Relaxed crystal structures

HfTiF6 (Fm-3m), relaxed in r2SCAN:
{"group": "Fm-3m", "cell": {"a": 8.207}, "sites": [["Hf", "4a", 0, 0, 0], ["Ti", "4b", 0.5, 0.5, 0.5], ["F", "24e", 0.2443, 0, 0]]}

AgTiF6 (P-1), relaxed in r2SCAN:
{"group": "P-1", "cell": {"a": 5.713, "b": 5.786, "c": 5.504, "alpha": 54.88, "beta": 55.22, "gamma": 52.33}, "sites": [["Ag", "1a", 0, 0, 0], ["Ti", "1h", 0.5, 0.5, 0.5], ["F", "2i", 0.7281, 0.1367, 0.3984], ["F", "2i", 0.4074, 0.7442, 0.1193], ["F", "2i", 0.1437, 0.4387, 0.7055]]}

HfNbF6 (Fm-3m), relaxed in r2SCAN:
{"group": "Fm-3m", "cell": {"a": 8.411}, "sites": [["Hf", "4a", 0, 0, 0], ["Nb", "4b", 0.5, 0.5, 0.5], ["F", "24e", 0.2382, 0, 0]]}

TlTiF6 (R-3), relaxed in r2SCAN:
{"group": "R-3", "cell": {"a": 5.313, "c": 14.966}, "sites": [["Tl", "3a", 0, 0, 0], ["Ti", "3b", 0, 0, 0.5], ["F", "18f", 0.3417, 0.3835, 0.094]]}

PdTiF6 (P312), relaxed in r2SCAN:
{"group": "P312", "cell": {"a": 5.004, "c": 4.788}, "sites": [["Pd", "1a", 0, 0, 0], ["Ti", "1d", "1/3", "2/3", 0.5], ["F", "6l", 0.3306, 0.3605, 0.2719]]}

AgTiF6 (I4/mmm), relaxed in r2SCAN:
{"group": "I4/mmm", "cell": {"a": 5.643, "c": 8.522}, "sites": [["Ag", "2a", 0, 0, 0], ["Ti", "2b", 0, 0, 0.5], ["F", "8h", 0.2631, 0.2631, 0], ["F", "4e", 0, 0, 0.2851]]}

AuTiF6 (Cmmm), relaxed in r2SCAN:
{"group": "Cmmm", "cell": {"a": 5.896, "b": 7.564, "c": 5.38}, "sites": [["Au", "2a", 0, 0, 0], ["Ti", "2c", 0.5, 0, 0.5], ["F", "8o", 0.2733, 0, 0.2464], ["F", "4j", 0, 0.2613, 0.5]]}

GaTiF6 (R-3), relaxed in r2SCAN:
{"group": "R-3", "cell": {"a": 5.062, "c": 13.527}, "sites": [["Ti", "3a", 0, 0, 0], ["Ga", "3b", 0, 0, 0.5], ["F", "18f", 0.2823, 0.3401, 0.0858]]}

ZrTiF6 (Fm-3m), relaxed in r2SCAN:
{"group": "Fm-3m", "cell": {"a": 8.21}, "sites": [["Zr", "4a", 0, 0, 0], ["Ti", "4b", 0.5, 0.5, 0.5], ["F", "24e", 0.2469, 0, 0]]}

PdTiF6 (R-3), relaxed in HSE06:
{"group": "R-3", "cell": {"a": 5.51, "c": 13.969}, "sites": [["Pd", "3a", 0, 0, 0], ["Ti", "3b", 0, 0, 0.5], ["F", "18f", 0.2574, 0.3602, 0.0897]]}
